Relaxed crystal structures

Sc2SnO5 (P63/mmc), relaxed in r2SCAN+rVV10:
{"group": "P6_3/mmc", "cell": {"a": 3.182, "c": 25.617}, "sites": [["Sc", "4e", 0, 0, 0.1921], ["Sn", "2a", 0, 0, 0], ["O", "2c", "1/3", "2/3", 0.25], ["O", "4f", "1/3", "2/3", 0.5388], ["O", "4f", "1/3", "2/3", 0.663]]}

Sc2SnO5 (Cmcm), relaxed in r2SCAN+rVV10:
{"group": "Cmcm", "cell": {"a": 3.925, "b": 10.401, "c": 10.405}, "sites": [["Sn", "4c", 0, 0.1821, 0.25], ["Sc", "8f", 0, 0.1386, 0.5627], ["O", "4c", 0, 0.7482, 0.25], ["O", "8f", 0, 0.0463, 0.1143], ["O", "8f", 0, 0.3003, 0.0822]]}

Sc2SnO5 (C2/c), relaxed in r2SCAN+rVV10:
{"group": "C2/c", "cell": {"a": 10.812, "b": 5.293, "c": 7.312, "beta": 112.04}, "sites": [["Sn", "4a", 0, 0, 0], ["Sc", "8f", 0.3638, 0.004, 0.7651], ["O", "8f", 0.0787, 0.3368, 0.4507], ["O", "8f", 0.317, 0.3464, 0.8476], ["O", "4e", 0, 0.8053, 0.25]]}

Sc2SnO5 (C2/c), relaxed in r2SCAN+rVV10:
{"group": "C2/c", "cell": {"a": 15.541, "b": 5.236, "c": 5.614, "beta": 125.46}, "sites": [["Sn", "4c", 0.25, 0.25, 0], ["Sc", "8f", 0.0659, 0.2459, 0.0821], ["O", "4e", 0, 0.0505, 0.25], ["O", "8f", 0.207, 0.0716, 0.2425], ["O", "8f", 0.4061, 0.1046, 0.2345]]}

Sc4Sn3O12 (P-1), relaxed in r2SCAN+rVV10:
{"group": "P-1", "cell": {"a": 6.043, "b": 6.251, "c": 6.075, "alpha": 99.07, "beta": 99.16, "gamma": 100.27}, "sites": [["Sn", "1a", 0, 0, 0], ["Sn", "2i", 0.6029, 0.3279, 0.1481], ["Sc", "2i", 0.1334, 0.6122, 0.3152], ["Sc", "2i", 0.3028, 0.133, 0.6032], ["O", "2i", 0.3246, 0.1108, 0.9516], ["O", "2i", 0.9301, 0.3119, 0.0937], ["O", "2i", 0.0795, 0.9391, 0.3181], ["O", "2i", 0.5816, 0.1762, 0.4165], ["O", "2i", 0.4121, 0.5735, 0.1732], ["O", "2i", 0.1867, 0.4218, 0.5774]]}

Sc2SnO5 (P-1), relaxed in r2SCAN+rVV10:
{"group": "P-1", "cell": {"a": 6.207, "b": 7.843, "c": 8.535, "alpha": 112.27, "beta": 88.55, "gamma": 104.62}, "sites": [["Sn", "2i", 0.9585, 0.1178, 0.202], ["Sn", "2i", 0.6695, 0.8663, 0.482], ["Sc", "2i", 0.7784, 0.5955, 0.0479], ["Sc", "2i", 0.3469, 0.8658, 0.0998], ["Sc", "2i", 0.5869, 0.3823, 0.3013], ["Sc", "2i", 0.121, 0.6571, 0.3853], ["O", "2i", 0.9832, 0.8479, 0.0349], ["O", "2i", 0.5084, 0.3547, 0.0499], ["O", "2i", 0.641, 0.0853, 0.1306], ["O", "2i", 0.1323, 0.6115, 0.1335], ["O", "2i", 0.7862, 0.6609, 0.3097], ["O", "2i", 0.279, 0.1602, 0.2848], ["O", "2i", 0.4171, 0.8955, 0.3467], ["O", "2i", 0.9318, 0.3847, 0.3377], ["O", "2i", 0.8879, 0.0745, 0.4228], ["O", "2i", 0.4144, 0.614, 0.4519]]}

Sc2SnO5 (P-1), relaxed in r2SCAN+rVV10:
{"group": "P-1", "cell": {"a": 6.137, "b": 7.852, "c": 8.635, "alpha": 112.71, "beta": 89.1, "gamma": 104.32}, "sites": [["Sn", "2i", 0.9674, 0.1242, 0.2007], ["Sn", "2i", 0.1274, 0.6642, 0.3796], ["Sc", "2i", 0.7738, 0.5987, 0.0519], ["Sc", "2i", 0.3517, 0.8733, 0.1059], ["Sc", "2i", 0.5822, 0.3828, 0.2983], ["Sc", "2i", 0.675, 0.8693, 0.4872], ["O", "2i", 0.9845, 0.8488, 0.038], ["O", "2i", 0.5086, 0.355, 0.0495], ["O", "2i", 0.6458, 0.0877, 0.1312], ["O", "2i", 0.1314, 0.6071, 0.1311], ["O", "2i", 0.7903, 0.6614, 0.307], ["O", "2i", 0.2885, 0.1611, 0.2766], ["O", "2i", 0.4122, 0.887, 0.3463], ["O", "2i", 0.9377, 0.3937, 0.3328], ["O", "2i", 0.9008, 0.0901, 0.4251], ["O", "2i", 0.4055, 0.6081, 0.4513]]}

Sc2SnO5 (Cc), relaxed in r2SCAN+rVV10:
{"group": "Cc", "cell": {"a": 10.618, "b": 5.354, "c": 7.337, "beta": 111.09}, "sites": [["Sc", "4a", 0, -0.0063, 0], ["Sn", "4a", 0.369, -0.0015, 0.7732], ["Sc", "4a", 0.6367, 0.9985, 0.2229], ["O", "4a", 0.0735, 0.3458, 0.4387], ["O", "4a", 0.913, 0.6622, 0.5471], ["O", "4a", 0.3124, 0.3346, 0.8405], ["O", "4a", 0.687, 0.6528, 0.152], ["O", "4a", 0.9943, 0.7924, 0.2467]]}

Sc2SnO5 (Pbcn), relaxed in r2SCAN+rVV10:
{"group": "Pbcn", "cell": {"a": 9.99, "b": 5.354, "c": 7.268}, "sites": [["Sn", "4a", 0, 0, 0], ["Sc", "8d", 0.134, 0.4899, 0.1474], ["O", "8d", 0.0701, 0.3405, 0.4042], ["O", "8d", 0.1833, 0.1356, 0.0759], ["O", "4c", 0, 0.7997, 0.25]]}

Sc2SnO5 (P21/c), relaxed in r2SCAN+rVV10:
{"group": "P2_1/c", "cell": {"a": 9.597, "b": 5.336, "c": 7.675, "beta": 109.03}, "sites": [["Sc", "4e", 0.0133, 0.754, 0.1086], ["Sc", "4e", 0.2797, 0.7494, 0.4764], ["Sn", "4e", 0.3518, 0.2492, 0.7142], ["O", "4e", 0.0561, 0.6135, 0.3683], ["O", "4e", 0.1585, 0.0463, 0.562], ["O", "4e", 0.2404, 0.5801, 0.7249], ["O", "4e", 0.3456, 0.1093, 0.9585], ["O", "4e", 0.4518, 0.5718, 0.1626]]}

Sc2SnO5 (P-1), relaxed in r2SCAN+rVV10:
{"group": "P-1", "cell": {"a": 6.086, "b": 7.956, "c": 12.037, "alpha": 94.88, "beta": 82.13, "gamma": 104.86}, "sites": [["Sn", "1a", 0, 0, 0], ["Sn", "1b", 0, 0, 0.5], ["Sn", "2i", 0.5825, 0.254, 0.0743], ["Sn", "2i", 0.8921, 0.5415, 0.3937], ["Sc", "2i", 0.1005, 0.4789, 0.1206], ["Sc", "2i", 0.6442, 0.6547, 0.1849], ["Sc", "2i", 0.2527, 0.8988, 0.2049], ["Sc", "2i", 0.7956, 0.0776, 0.2679], ["Sc", "2i", 0.3019, 0.3115, 0.3218], ["Sc", "2i", 0.4853, 0.7912, 0.4459], ["O", "2i", 0.8012, 0.5121, 0.0627], ["O", "2i", 0.3073, 0.0483, 0.0632], ["O", "2i", 0.3871, 0.7159, 0.0926], ["O", "2i", 0.8999, 0.2098, 0.0891], ["O", "2i", 0.887, 0.8877, 0.1474], ["O", "2i", 0.3761, 0.4047, 0.1586], ["O", "2i", 0.519, 0.1617, 0.2395], ["O", "2i", 0.0195, 0.663, 0.2497], ["O", "2i", 0.9827, 0.3371, 0.2989], ["O", "2i", 0.511, 0.8434, 0.2908], ["O", "2i", 0.5817, 0.5211, 0.3421], ["O", "2i", 0.0957, 0.0325, 0.3321], ["O", "2i", 0.7123, 0.0583, 0.4573], ["O", "2i", 0.2004, 0.5907, 0.4602], ["O", "2i", 0.2123, 0.2532, 0.5045]]}

Sc2SnO5 (Cmc21), relaxed in r2SCAN+rVV10:
{"group": "Cmc2_1", "cell": {"a": 3.93, "b": 10.368, "c": 10.396}, "sites": [["Sc", "4a", 0, 0.1873, 0.25], ["Sn", "4a", 0, 0.1359, 0.5622], ["Sc", "4a", 0, 0.1387, 0.934], ["O", "4a", 0, 0.7681, 0.2431], ["O", "4a", 0, 0.0487, 0.1163], ["O", "4a", 0, 0.0477, 0.3853], ["O", "4a", 0, 0.3097, 0.0715], ["O", "4a", 0, 0.2982, 0.432]]}

Sc2SnO5 (P21/c), relaxed in r2SCAN+rVV10:
{"group": "P2_1/c", "cell": {"a": 5.206, "b": 5.481, "c": 13.628, "beta": 112.44}, "sites": [["Sc", "4e", 0.0966, 0.1904, 0.0919], ["Sc", "4e", 0.2179, 0.7442, 0.2488], ["Sn", "4e", 0.4165, 0.1879, 0.4057], ["O", "4e", 0.0546, 0.5236, 0.8494], ["O", "4e", 0.1566, 0.0264, 0.8507], ["O", "4e", 0.207, 0.6647, 0.5613], ["O", "4e", 0.4076, 0.1055, 0.252], ["O", "4e", 0.4128, 0.1629, 0.5567]]}

Sc2SnO5 (P21/c), relaxed in r2SCAN:
{"group": "P2_1/c", "cell": {"a": 5.208, "b": 5.492, "c": 13.707, "beta": 112.33}, "sites": [["Sc", "4e", 0.0965, 0.1887, 0.092], ["Sc", "4e", 0.217, 0.7421, 0.2488], ["Sn", "4e", 0.4163, 0.1861, 0.4055], ["O", "4e", 0.0548, 0.5256, 0.8491], ["O", "4e", 0.1559, 0.0286, 0.8502], ["O", "4e", 0.2079, 0.664, 0.5604], ["O", "4e", 0.4086, 0.1038, 0.2523], ["O", "4e", 0.4098, 0.1622, 0.5556]]}
